Relaxed structures from a DFT study of the aqueous cleavage of the Si-H bond of Si(SiH3)(SnH3)(OH)-H (a cluster model of SiGeSn) by HF2⁻; 3 further explicit waters

They can include metastable forms and fragments. Learned potentials proposed many of the starting structures.

The reactants' complex (2 F, 15 H, 4 O, 2 Si and 1 Sn atoms, charge -1, singlet), relaxed in B3LYP-D4 in a continuum of water:
24
pbc="F F F"
O 0.948 0.158 -0.899
Si 2.021 -0.274 0.298
Si 2.579 1.667 1.492
Sn 1.006 -2.043 1.894
H 3.256 -0.857 -0.302
F -2.431 1.915 -2.698
F -2.173 -0.197 -3.531
O -2.391 -0.481 0.627
O -0.973 -1.53 -1.545
O -1.225 1.851 -0.292
H 0.275 -0.526 -1.204
H 3.14 2.724 0.606
H 1.374 2.215 2.169
H 3.593 1.332 2.528
H 0.468 -3.448 1.062
H -0.347 -1.417 2.756
H 2.157 -2.547 3.068
H -2.309 0.865 -3.124
H -1.677 1.933 -1.165
H -1.932 -0.738 1.442
H -1.422 -1.097 -2.31
H -1.536 -1.297 -0.769
H -0.387 1.388 -0.501
H -2.014 0.405 0.394

The products' complex (2 F, 15 H, 4 O, 2 Si and 1 Sn atoms, charge -1, singlet), relaxed in B3LYP-D4 in a continuum of water:
24
pbc="F F F"
O -0.602 -0.419 1.804
Si -1.117 0.913 1.031
Si -1.551 2.571 2.643
Sn 0.435 1.735 -0.888
H 3.051 -0.282 2.166
F -2.555 0.579 0.301
F 0.165 -2.421 0.587
O 1.955 -1.866 -1.21
O -1.691 -2.562 -1.33
O 0.144 -1.522 -3.259
H -0.264 -1.25 1.295
H -0.269 2.99 3.269
H -2.465 2.069 3.704
H -2.171 3.757 1.994
H -0.184 1.354 -2.446
H 0.585 3.448 -0.82
H 2.025 1.093 -0.781
H 2.327 -0.193 1.947
H 2.274 -0.973 -1.006
H 1.302 -2.074 -0.484
H -1.17 -2.21 -2.083
H -1.043 -2.547 -0.585
H -0.031 -0.568 -3.28
H 0.849 -1.622 -2.57
